Relaxed structures from a DFT study of these cases:
- an O vacancy with added H near the interface of nitrided SiO2 on the polar faces of 4H-SiC
- an O vacancy near the interface of nitrided SiO2 on the polar faces of 4H-SiC

They can include metastable forms and reference structures, such as a clean host or a free molecule. Learned potentials proposed many of the starting structures, and made any amorphous part.

A periodic cell (C83H3N13O61Si122, charge +2), relaxed in r2SCAN:
282
Lattice="11.0972 0 0 -0.4268 11.089 0 -0.4669 -0.38 26.8402" pbc="T T T"
C 7.981 0.692 0.547
C 2.023 2.05 0.716
C 3.284 7.28 0.694
C 0.207 7.939 0.687
C 10.126 2.929 0.797
C 6.339 6.507 0.754
N 5.002 1.369 0.926
C 1.212 5.049 0.866
N 8.371 8.778 0.888
N 5.402 9.558 0.868
N 2.446 10.242 0.944
N 10.54 10.963 0.899
N 7.092 3.599 0.972
N 4.189 4.276 0.974
N 9.248 5.816 1.009
Si 7.1 9.999 1.25
Si 9.726 1.127 1.305
Si 6.676 1.894 1.348
Si 5.024 7.845 1.276
Si 1.991 8.543 1.329
Si 10.043 9.28 1.29
Si 1.573 0.316 1.357
Si 3.753 2.58 1.358
Si 0.76 3.323 1.423
Si 8.774 4.127 1.426
Si 5.839 4.769 1.431
Si 2.941 5.507 1.423
Si 8.046 7.068 1.4
Si 4.135 10.75 1.357
Si -0.161 6.241 1.464
C 9.68 1.126 3.216
C 6.706 1.849 3.244
C 4.99 7.766 3.199
C 1.989 8.49 3.231
C 10.122 9.231 3.211
C 7.125 10.021 3.187
C 1.574 0.37 3.252
C 3.708 2.584 3.261
C 0.741 3.326 3.295
C 8.828 4.08 3.3
C 5.852 4.821 3.303
C 2.878 5.556 3.296
C -0.123 6.28 3.32
C 7.977 7.05 3.28
C 4.138 10.726 3.251
Si 8.834 10.479 3.838
Si 6.272 0.132 3.871
Si 3.283 0.862 3.885
Si 0.296 1.597 3.879
Si 8.403 2.346 3.882
Si 5.422 3.083 3.892
Si 2.449 3.822 3.907
Si 10.543 4.553 3.916
Si 7.553 5.321 3.914
Si 4.579 6.056 3.898
Si 1.588 6.779 3.902
Si 9.686 7.531 3.899
Si 6.695 8.29 3.852
Si 3.706 8.998 3.857
Si 0.718 9.731 3.867
C 6.271 0.131 5.782
C 3.285 0.867 5.789
C 0.296 1.601 5.78
C 8.407 2.345 5.785
C 5.427 3.087 5.79
C 2.443 3.828 5.799
C 10.545 4.563 5.804
C 7.553 5.318 5.804
C 4.575 6.057 5.794
C 1.583 6.785 5.8
C 9.684 7.531 5.794
C 6.69 8.276 5.771
C 3.706 8.998 5.774
C 0.722 9.73 5.775
C 8.832 10.474 5.756
Si 1.576 0.364 6.388
Si 9.685 1.104 6.38
Si 6.701 1.853 6.401
Si 3.722 2.594 6.401
Si 0.732 3.329 6.398
Si 8.829 4.079 6.394
Si 5.846 4.819 6.408
Si 2.871 5.558 6.406
Si -0.131 6.299 6.4
Si 7.974 7.045 6.405
Si 4.989 7.778 6.406
Si 2.003 8.507 6.411
Si 10.113 9.252 6.399
Si 7.123 9.992 6.392
Si 4.135 10.723 6.4
C 1.578 0.362 8.284
C 9.685 1.101 8.277
C 6.7 1.858 8.308
C 3.727 2.6 8.293
C 0.733 3.333 8.294
C 8.823 4.085 8.283
C 5.842 4.819 8.311
C 2.872 5.559 8.297
C -0.137 6.305 8.29
C 7.975 7.042 8.312
C 4.987 7.773 8.311
C 2 8.507 8.323
C 10.114 9.257 8.31
C 7.121 9.989 8.303
C 4.133 10.723 8.313
Si -0.121 -0.11 8.919
Si 7.981 0.623 8.911
Si 4.988 1.362 8.922
Si 2.029 2.076 8.882
Si 10.093 2.836 8.851
Si 7.122 3.591 8.914
Si 4.138 4.325 8.938
Si 1.159 5.093 8.885
Si 9.264 5.807 8.914
Si 6.266 6.544 8.934
Si 3.282 7.276 8.948
Si 0.288 8.018 8.943
Si 8.408 8.767 8.928
Si 5.413 9.489 8.934
Si 2.422 10.23 8.944
C 10.084 2.836 10.72
C 7.982 0.63 10.835
C 4.979 1.362 10.841
C 2.039 2.067 10.757
C 7.13 3.595 10.831
C 1.159 5.105 10.758
C 9.268 5.81 10.836
C 6.269 6.543 10.844
C 8.409 8.776 10.837
C -0.114 -0.1 10.853
C 4.141 4.328 10.861
C 3.272 7.27 10.869
C 0.274 8.016 10.866
C 5.406 9.481 10.85
C 2.413 10.227 10.87
Si 0.735 3.336 11.156
Si 9.708 1.139 11.39
Si 6.683 1.868 11.389
Si 8.861 4.079 11.381
Si 7.979 7.048 11.435
Si 7.111 9.987 11.435
Si 1.589 0.395 11.502
Si 3.695 2.606 11.462
Si 5.853 4.826 11.474
Si 2.839 5.543 11.489
Si -0.12 6.277 11.489
Si 4.976 7.747 11.49
Si 1.978 8.493 11.49
Si 10.114 9.271 11.472
Si 4.125 10.717 11.452
C 0.73 3.327 12.887
C 6.663 1.874 13.337
C 7.992 7.058 13.313
C 7.104 10.002 13.345
C 9.722 1.167 13.399
C 3.687 2.613 13.386
C 8.903 4.068 13.363
C 5.9 4.83 13.401
C 2.818 5.506 13.438
C 4.96 7.72 13.429
C 1.958 8.487 13.383
C 10.107 9.312 13.397
C 4.124 10.711 13.353
C 1.584 0.417 13.509
C -0.134 6.253 13.458
Si 8.391 2.371 13.597
Si 6.238 0.13 13.904
Si 0.386 1.852 13.93
Si 2.214 3.747 13.899
Si -0.356 4.392 13.919
Si 7.642 5.343 13.937
Si 3.67 8.977 13.942
Si 8.794 10.525 13.917
Si 3.325 0.891 14.013
Si 5.403 3.146 14.007
Si 9.674 7.578 13.973
Si 6.685 8.248 13.971
Si 4.54 5.96 14.069
Si 1.565 6.738 14.105
Si 0.717 9.742 14.092
C 0.739 3.307 15.219
O 7.977 5.427 15.545
H 6.709 8.29 15.461
O 3.635 0.978 15.642
O 3.486 8.961 15.568
O 8.547 10.731 15.598
N 6.254 0.361 15.686
O 4.551 5.651 15.707
N 9.495 7.782 15.683
N 5.43 3.086 15.769
N 0.731 9.432 15.839
N 1.639 6.805 15.882
Si 5.02 1.489 16.33
H 0.735 3.287 16.308
Si 2.139 8.447 16.325
Si 7.709 0.132 16.41
Si 8.996 6.318 16.45
O 10.37 5.449 16.708
Si -0.617 8.766 16.722
Si 5.024 4.49 16.762
Si 0.625 6.256 17.207
O 6.14 5.163 17.724
O 0.033 7.685 17.745
O 7.861 0.733 17.828
O 3.927 3.898 17.833
O 8.22 6.774 17.757
O 2.6 8.438 17.847
O 9.711 9.678 17.828
O 4.917 1.497 17.936
O 1.172 5.646 18.62
Si 6.89 6.334 18.556
O 5.975 7.664 18.719
O 0.325 0.591 18.795
Si 4.003 2.579 18.797
O 2.527 1.971 18.993
Si 10.04 10.439 19.231
Si 7.625 0.341 19.43
Si 2.478 8.836 19.401
O 6.044 10.295 19.41
O 2.123 10.413 19.428
Si 1.737 0.716 19.598
O 9.051 -0.234 19.829
Si 5.539 8.777 19.817
O 7.457 5.779 19.945
O 3.953 8.721 20.035
O 10.152 6.202 20.121
Si 0.694 6.351 20.055
O 1.436 7.814 20.105
O 7.437 1.752 20.154
O 4.658 2.809 20.235
O -0.352 9.764 20.552
Si 8.822 5.521 20.788
O 8.945 3.894 20.915
O 1.375 0.849 21.18
O 6.234 8.381 21.204
Si 7.935 2.718 21.394
O 1.202 5.622 21.405
Si 5.134 2.611 21.774
Si 0.202 10.635 21.842
O 6.556 3.38 21.937
O 7.552 10.425 22.144
O 5.448 1.063 22.157
O 8.574 6.179 22.226
O 8.665 1.811 22.514
Si 6.596 9.188 22.55
O 10.497 -0.029 22.769
O 3.975 3.108 22.758
O 1.268 9.882 22.796
Si 8.953 0.293 23.012
Si 1.297 5.766 23.014
O 5.288 9.795 23.262
O 2.347 6.914 23.444
Si 5.268 0.23 23.542
Si 7.734 6.62 23.518
O 7.358 8.182 23.509
O 1.831 4.36 23.572
O 6.4 5.715 23.66
O -0.103 6.114 23.731
O 3.704 0.226 23.852
Si 3.186 3.65 24.056
Si 2.035 10.345 24.16
O 8.593 -0.026 24.569
O 4.591 7.309 24.695
O 6.127 0.861 24.781
O 4.212 4.666 24.783
Si 5.3 5.855 24.829
O 8.638 6.513 24.829
Si 2.994 7.516 24.791
O 2.582 9.053 24.933
O 1.498 0.116 25.122
O 2.654 2.516 25.079
Si 10.131 6.034 25.1
O -0.056 2.139 25.203
O 8.272 2.343 25.341
Si 7.59 0.849 25.515
O 9.986 4.451 25.461
Si 1.421 1.638 25.679
Si 9.734 2.894 25.816
O 2.527 6.691 26.118
O -0.281 7.131 26.12
O 6.137 5.856 26.206
H 0.79 4.674 26.616

A periodic cell (C83H3N13O61Si122, charge +2), relaxed in r2SCAN:
282
Lattice="11.0972 0 0 -0.4268 11.089 0 -0.4669 -0.38 26.8402" pbc="T T T"
C 7.985 0.699 0.544
C 2.023 2.057 0.722
C 3.281 7.288 0.704
C 0.203 7.946 0.702
C 10.124 2.94 0.805
C 6.338 6.513 0.768
N 5.001 1.374 0.938
C 1.209 5.055 0.876
N 8.371 8.782 0.904
N 5.402 9.563 0.881
N 10.539 10.967 0.912
N 7.091 3.605 0.988
N 4.189 4.281 0.989
N 9.245 5.821 1.026
N 2.445 10.246 0.955
Si 9.724 1.134 1.308
Si 5.023 7.849 1.284
Si 1.988 8.548 1.341
Si 10.042 9.286 1.305
Si 7.101 10.005 1.255
Si 1.572 0.322 1.363
Si 6.679 1.898 1.352
Si 3.752 2.584 1.367
Si 0.759 3.328 1.431
Si 8.773 4.132 1.44
Si 5.838 4.774 1.444
Si 2.94 5.512 1.431
Si 8.045 7.072 1.414
Si 4.134 10.755 1.366
Si -0.163 6.246 1.475
C 9.679 1.13 3.226
C 4.989 7.766 3.211
C 1.987 8.492 3.246
C 10.121 9.235 3.23
C 7.126 10.024 3.197
C 1.573 0.374 3.264
C 6.706 1.851 3.255
C 3.707 2.586 3.274
C 0.741 3.328 3.308
C 8.828 4.082 3.316
C 5.851 4.822 3.32
C 2.876 5.558 3.308
C -0.124 6.28 3.335
C 7.977 7.051 3.297
C 4.136 10.728 3.261
Si 6.272 0.134 3.878
Si 3.281 0.864 3.896
Si 0.295 1.599 3.892
Si 8.403 2.346 3.895
Si 5.42 3.081 3.904
Si 2.448 3.822 3.92
Si 10.543 4.554 3.932
Si 7.554 5.32 3.93
Si 4.577 6.056 3.91
Si 1.586 6.78 3.914
Si 9.687 7.531 3.914
Si 6.695 8.292 3.862
Si 3.706 8.999 3.864
Si 0.718 9.736 3.88
Si 8.833 10.484 3.851
C 6.272 0.129 5.79
C 3.284 0.865 5.803
C 0.295 1.601 5.8
C 8.408 2.342 5.801
C 5.422 3.082 5.807
C 2.439 3.825 5.819
C 10.545 4.559 5.826
C 7.556 5.312 5.824
C 4.571 6.053 5.811
C 1.582 6.781 5.816
C 9.688 7.526 5.814
C 6.691 8.274 5.782
C 3.707 8.995 5.781
C 0.724 9.733 5.792
C 8.832 10.477 5.773
Si 1.578 0.368 6.408
Si 9.686 1.108 6.405
Si 6.701 1.848 6.412
Si 3.716 2.588 6.421
Si 0.73 3.325 6.42
Si 8.832 4.069 6.418
Si 5.845 4.813 6.419
Si 2.865 5.553 6.424
Si -0.129 6.291 6.421
Si 7.974 7.041 6.416
Si 4.989 7.775 6.413
Si 2.005 8.506 6.415
Si 10.113 9.253 6.409
Si 7.124 9.991 6.403
Si 4.138 10.719 6.405
C 1.582 0.367 8.314
C 9.689 1.107 8.31
C 6.701 1.849 8.315
C 3.716 2.59 8.324
C 0.73 3.326 8.327
C 8.83 4.069 8.317
C 5.841 4.811 8.319
C 2.861 5.548 8.327
C -0.132 6.29 8.326
C 7.975 7.035 8.323
C 4.986 7.767 8.318
C 2.003 8.502 8.325
C 10.113 9.253 8.315
C 7.124 9.987 8.311
C 4.137 10.714 8.313
Si -0.123 -0.116 8.937
Si 7.982 0.619 8.935
Si 4.994 1.349 8.93
Si 2.014 2.083 8.928
Si 10.109 2.833 8.912
Si 7.119 3.578 8.926
Si 4.14 4.317 8.947
Si 1.155 5.061 8.929
Si 9.255 5.796 8.931
Si 6.264 6.537 8.938
Si 0.29 8.02 8.935
Si 8.406 8.764 8.936
Si 5.417 9.484 8.94
Si 2.432 10.223 8.942
Si 3.283 7.27 8.951
C 7.986 0.624 10.848
C 4.995 1.343 10.83
C 10.113 2.836 10.822
C 7.113 3.58 10.833
C 6.264 6.535 10.844
C 8.407 8.769 10.841
C -0.116 -0.106 10.854
C 2.02 2.075 10.851
C 4.142 4.317 10.865
C 1.15 5.059 10.853
C 9.253 5.79 10.852
C 3.274 7.257 10.871
C 0.278 8.025 10.854
C 5.412 9.472 10.852
C 2.43 10.209 10.859
Si 0.737 3.311 11.348
Si 6.696 1.855 11.446
Si 3.736 2.58 11.444
Si 8.813 4.047 11.414
Si -0.137 6.307 11.433
Si 7.967 7.047 11.44
Si 1.596 0.345 11.485
Si 9.695 1.12 11.452
Si 5.853 4.821 11.477
Si 2.858 5.537 11.491
Si 4.982 7.745 11.493
Si 1.986 8.483 11.481
Si 10.103 9.275 11.473
Si 7.112 9.987 11.461
Si 4.141 10.709 11.457
C 6.674 1.865 13.311
C 3.736 2.573 13.338
C 0.654 3.396 13.27
C 7.967 7.061 13.311
C 9.712 1.143 13.366
C 8.788 4.032 13.386
C 5.877 4.832 13.397
C 2.837 5.507 13.449
C -0.162 6.34 13.417
C 4.959 7.722 13.422
C 1.964 8.456 13.37
C 10.097 9.316 13.389
C 7.098 10.002 13.357
C 4.129 10.694 13.353
C 1.622 0.344 13.45
Si 10.459 4.625 13.611
Si 0.342 1.588 13.891
Si 2.44 3.747 13.882
Si 7.59 5.358 13.948
Si 3.676 8.973 13.937
Si 6.236 0.147 13.956
Si 3.35 0.861 14.015
Si 5.452 3.121 14.002
Si 9.619 7.627 13.966
Si 6.675 8.269 13.994
Si 8.784 10.525 13.969
Si 8.36 2.278 14.07
Si 4.566 5.983 14.081
Si 1.569 6.732 14.1
Si 0.712 9.688 14.074
C 1.053 2.989 14.901
O 7.949 5.432 15.548
H 6.69 8.252 15.474
O 3.643 0.988 15.631
H 0.463 3.551 15.632
O 3.478 8.951 15.556
O 8.567 10.79 15.594
N 6.299 0.43 15.688
O 4.564 5.692 15.71
N 9.486 7.766 15.671
N 5.408 3.118 15.757
N 0.726 9.403 15.814
N 1.64 6.781 15.857
Si 7.937 0.894 16.077
Si 5.062 1.479 16.314
Si 2.134 8.432 16.302
Si 9.016 6.286 16.428
O 10.421 5.393 16.578
Si -0.635 8.762 16.713
Si 5.04 4.518 16.762
Si 0.629 6.236 17.188
O 7.95 1.134 17.655
O 6.155 5.195 17.723
O -0.005 7.64 17.708
O 3.926 3.951 17.822
O 8.312 6.688 17.784
O 2.567 8.387 17.82
O 9.758 9.683 17.822
O 4.922 1.547 17.919
Si 6.913 6.38 18.537
O 1.154 5.648 18.614
O 6.034 7.74 18.586
O 0.313 0.655 18.752
Si 3.996 2.615 18.766
O 2.518 1.999 18.908
Si 7.624 0.518 19.143
O 6.072 10.421 19.118
Si 10.01 10.519 19.19
O 2.084 10.425 19.334
Si 2.496 8.866 19.355
Si 1.736 0.749 19.529
Si 5.599 8.927 19.619
O 8.998 -0.107 19.665
O 4.011 8.827 19.897
O 7.429 5.892 19.974
Si 0.692 6.388 20.049
O 7.365 1.805 20.072
O 10.15 6.245 20.118
O 1.459 7.846 20.086
O 4.593 2.84 20.229
O -0.418 9.866 20.546
O 8.917 3.912 20.785
Si 8.813 5.542 20.757
O 6.301 8.565 21.014
O 1.432 0.888 21.121
Si 7.898 2.75 21.296
O 1.197 5.665 21.404
Si 5.124 2.656 21.75
Si 0.207 10.724 21.812
O 6.538 3.44 21.867
O 5.457 1.115 22.143
O 7.673 10.452 22.1
O 8.601 6.084 22.249
Si 6.656 9.249 22.42
O 8.622 1.877 22.454
O 10.551 0.152 22.758
O 3.988 3.147 22.768
O 1.251 9.935 22.769
Si 8.983 0.382 22.973
Si 1.298 5.789 23.015
O 5.357 9.838 23.175
O 7.35 8.164 23.346
O 2.365 6.92 23.449
Si 5.293 0.247 23.503
Si 7.734 6.618 23.484
O 1.825 4.375 23.563
O 6.395 5.726 23.677
O -0.092 6.145 23.747
O 3.73 0.216 23.827
Si 3.186 3.68 24.056
Si 2.034 10.37 24.133
O 8.62 0.04 24.532
O 4.594 7.341 24.731
O 6.133 0.862 24.77
O 4.195 4.705 24.798
Si 5.299 5.881 24.843
O 8.633 6.585 24.809
Si 2.992 7.537 24.798
O 2.557 9.069 24.914
O 1.514 0.148 25.108
O 2.66 2.544 25.085
Si 10.115 6.07 25.098
O -0.051 2.182 25.218
O 8.264 2.376 25.353
Si 7.598 0.87 25.495
O 9.957 4.488 25.468
Si 1.426 1.663 25.677
Si 9.728 2.925 25.822
O 2.513 6.719 26.129
O -0.294 7.148 26.137
O 6.139 5.862 26.221
H 0.782 4.683 26.625

A periodic cell (C83H3N13O61Si122, charge +1, net moment 1 μB), relaxed in r2SCAN:
282
Lattice="11.0972 0 0 -0.4268 11.089 0 -0.4669 -0.38 26.8402" pbc="T T T"
C 7.985 0.699 0.543
C 2.023 2.057 0.721
C 3.281 7.289 0.704
C 0.202 7.947 0.701
C 10.124 2.941 0.804
C 6.336 6.514 0.767
N 5 1.375 0.936
C 1.208 5.056 0.875
N 8.37 8.783 0.902
N 5.401 9.564 0.879
N 10.539 10.968 0.909
N 7.09 3.606 0.984
N 4.188 4.282 0.987
N 9.244 5.822 1.023
N 2.444 10.247 0.952
Si 9.724 1.134 1.312
Si 5.022 7.851 1.288
Si 1.988 8.549 1.343
Si 10.041 9.287 1.307
Si 7.1 10.006 1.259
Si 1.572 0.323 1.367
Si 6.678 1.899 1.355
Si 3.752 2.585 1.371
Si 0.758 3.329 1.433
Si 8.771 4.133 1.441
Si 5.837 4.774 1.446
Si 2.939 5.513 1.433
Si 8.044 7.074 1.416
Si 4.134 10.755 1.369
Si -0.164 6.247 1.476
C 9.678 1.131 3.224
C 4.988 7.768 3.21
C 1.986 8.494 3.244
C 10.12 9.236 3.227
C 7.124 10.025 3.196
C 1.572 0.375 3.263
C 6.705 1.852 3.253
C 3.706 2.587 3.273
C 0.74 3.329 3.306
C 8.826 4.083 3.313
C 5.85 4.823 3.317
C 2.875 5.559 3.307
C -0.125 6.282 3.332
C 7.975 7.052 3.295
C 4.136 10.729 3.261
Si 6.271 0.135 3.884
Si 3.28 0.865 3.901
Si 0.294 1.601 3.895
Si 8.401 2.348 3.897
Si 5.419 3.083 3.908
Si 2.447 3.824 3.923
Si 10.542 4.556 3.933
Si 7.552 5.322 3.932
Si 4.576 6.058 3.913
Si 1.585 6.782 3.917
Si 9.685 7.534 3.916
Si 6.693 8.294 3.867
Si 3.705 9.001 3.87
Si 0.717 9.737 3.884
Si 8.832 10.485 3.854
C 6.27 0.131 5.791
C 3.283 0.867 5.803
C 0.293 1.602 5.796
C 8.405 2.344 5.798
C 5.422 3.084 5.806
C 2.439 3.827 5.815
C 10.543 4.561 5.821
C 7.552 5.315 5.819
C 4.571 6.056 5.808
C 1.581 6.784 5.813
C 9.684 7.53 5.81
C 6.689 8.277 5.782
C 3.705 8.997 5.782
C 0.722 9.735 5.791
C 8.83 10.478 5.769
Si 1.576 0.369 6.415
Si 9.683 1.107 6.407
Si 6.7 1.85 6.421
Si 3.715 2.591 6.426
Si 0.728 3.328 6.423
Si 8.828 4.073 6.418
Si 5.843 4.816 6.425
Si 2.866 5.556 6.426
Si -0.132 6.295 6.422
Si 7.972 7.044 6.421
Si 4.987 7.777 6.421
Si 2.003 8.507 6.424
Si 10.111 9.255 6.415
Si 7.122 9.994 6.411
Si 4.136 10.721 6.415
C 1.579 0.368 8.311
C 9.686 1.105 8.3
C 6.699 1.851 8.318
C 3.715 2.592 8.321
C 0.727 3.33 8.318
C 8.823 4.074 8.305
C 5.838 4.813 8.319
C 2.864 5.551 8.317
C -0.137 6.297 8.314
C 7.973 7.038 8.321
C 4.984 7.769 8.32
C 2.002 8.504 8.329
C 10.111 9.257 8.315
C 7.122 9.989 8.313
C 4.135 10.717 8.317
Si -0.124 -0.11 8.947
Si 7.984 0.622 8.948
Si 4.99 1.353 8.943
Si 2.012 2.085 8.933
Si 10.098 2.832 8.902
Si 7.117 3.581 8.932
Si 1.155 5.074 8.92
Si 9.254 5.798 8.932
Si 6.262 6.539 8.945
Si 0.287 8.023 8.943
Si 8.405 8.766 8.943
Si 4.136 4.319 8.956
Si 3.281 7.269 8.963
Si 5.416 9.487 8.95
Si 2.428 10.228 8.956
C 4.988 1.349 10.838
C 2.012 2.083 10.835
C 10.092 2.835 10.782
C 7.111 3.583 10.833
C 1.151 5.083 10.811
C 9.253 5.791 10.846
C 6.264 6.535 10.845
C 8.408 8.77 10.843
C -0.116 -0.101 10.858
C 7.992 0.627 10.858
C 4.137 4.317 10.868
C 3.272 7.253 10.881
C 0.276 8.028 10.855
C 5.413 9.473 10.857
C 2.425 10.217 10.868
Si 0.709 3.34 11.303
Si 8.816 4.045 11.415
Si -0.134 6.304 11.436
Si 7.969 7.045 11.441
Si 1.589 0.365 11.514
Si 9.71 1.135 11.481
Si 6.694 1.856 11.454
Si 3.717 2.586 11.471
Si 5.848 4.817 11.482
Si 2.846 5.523 11.517
Si 4.98 7.743 11.501
Si 1.985 8.486 11.49
Si 10.105 9.28 11.48
Si 7.117 9.99 11.47
Si 4.139 10.711 11.466
C 0.678 3.37 13.131
C 6.677 1.864 13.315
C 7.973 7.054 13.309
C 9.754 1.157 13.394
C 3.719 2.579 13.359
C 8.813 4.03 13.381
C 5.88 4.824 13.399
C -0.157 6.312 13.413
C 4.962 7.712 13.425
C 1.964 8.455 13.376
C 10.104 9.31 13.392
C 7.113 10.001 13.363
C 4.139 10.687 13.357
C 1.616 0.363 13.472
C 2.826 5.466 13.474
Si 10.525 4.559 13.621
Si 7.603 5.343 13.938
Si 3.68 8.967 13.936
Si 6.246 0.143 13.956
Si 3.351 0.859 14.015
Si 0.418 1.732 14.003
Si 5.434 3.112 13.997
Si 2.312 3.672 13.988
Si 9.633 7.61 13.957
Si 6.682 8.263 13.992
Si 8.809 10.542 13.972
Si 8.379 2.275 14.059
Si 4.551 5.962 14.079
Si 1.575 6.713 14.091
Si 0.717 9.709 14.075
C 1.358 2.713 15.387
O 7.945 5.421 15.545
H 6.699 8.245 15.473
O 3.667 0.955 15.639
O 3.482 8.94 15.558
O 8.58 10.785 15.603
N 6.318 0.423 15.691
O 4.577 5.689 15.717
N 9.493 7.747 15.667
N 5.412 3.108 15.76
N 0.725 9.399 15.82
N 1.641 6.776 15.856
Si 7.957 0.901 16.065
Si 5.08 1.467 16.308
Si 2.13 8.424 16.292
Si 9.024 6.265 16.415
H 1.415 2.656 16.471
O 10.423 5.373 16.576
Si -0.631 8.742 16.708
Si 5.045 4.506 16.753
Si 0.631 6.214 17.171
O 7.962 1.133 17.653
O 6.156 5.177 17.732
O -0.002 7.619 17.709
O 3.933 3.942 17.827
O 8.326 6.66 17.78
O 2.564 8.396 17.816
O 9.754 9.652 17.831
O 4.937 1.537 17.921
Si 6.924 6.363 18.525
O 1.157 5.633 18.609
O 6.055 7.731 18.58
O 0.336 0.625 18.737
Si 4.009 2.603 18.758
O 2.528 1.987 18.906
Si 7.638 0.514 19.131
O 6.092 10.41 19.121
Si 10.017 10.501 19.18
Si 2.509 8.854 19.35
O 2.109 10.418 19.372
Si 1.748 0.735 19.528
Si 5.614 8.915 19.609
O 9.017 -0.097 19.667
O 4.026 8.806 19.887
O 7.432 5.886 19.973
Si 0.697 6.381 20.033
O 7.368 1.794 20.073
O 10.155 6.241 20.121
O 1.471 7.835 20.087
O 4.593 2.827 20.23
O -0.414 9.857 20.546
O 8.922 3.905 20.786
Si 8.816 5.537 20.75
O 6.306 8.555 21.012
O 1.421 0.892 21.117
Si 7.902 2.742 21.29
O 1.198 5.659 21.397
Si 5.128 2.647 21.746
Si 0.206 10.721 21.806
O 6.543 3.431 21.867
O 5.461 1.107 22.143
O 7.675 10.446 22.099
O 8.603 6.075 22.246
Si 6.658 9.242 22.415
O 8.626 1.872 22.452
O 10.552 0.141 22.76
O 3.995 3.139 22.769
O 1.255 9.938 22.765
Si 8.985 0.377 22.971
Si 1.298 5.784 23.006
O 5.361 9.831 23.174
O 7.353 8.159 23.344
O 2.362 6.917 23.445
Si 5.298 0.24 23.503
Si 7.736 6.612 23.479
O 1.83 4.372 23.555
O 6.396 5.723 23.675
O -0.09 6.138 23.745
O 3.735 0.211 23.83
Si 3.189 3.676 24.052
Si 2.035 10.369 24.13
O 8.621 0.036 24.531
O 4.591 7.339 24.719
O 6.137 0.857 24.769
O 4.195 4.703 24.794
Si 5.299 5.881 24.84
O 8.635 6.58 24.805
Si 2.99 7.534 24.794
O 2.553 9.066 24.91
O 1.516 0.149 25.105
O 2.659 2.543 25.081
Si 10.117 6.067 25.096
O -0.05 2.18 25.217
O 8.266 2.372 25.35
Si 7.601 0.867 25.497
O 9.957 4.485 25.465
Si 1.427 1.662 25.679
Si 9.728 2.923 25.823
O 2.516 6.718 26.126
O -0.293 7.148 26.133
O 6.135 5.867 26.219
H 0.782 4.684 26.624
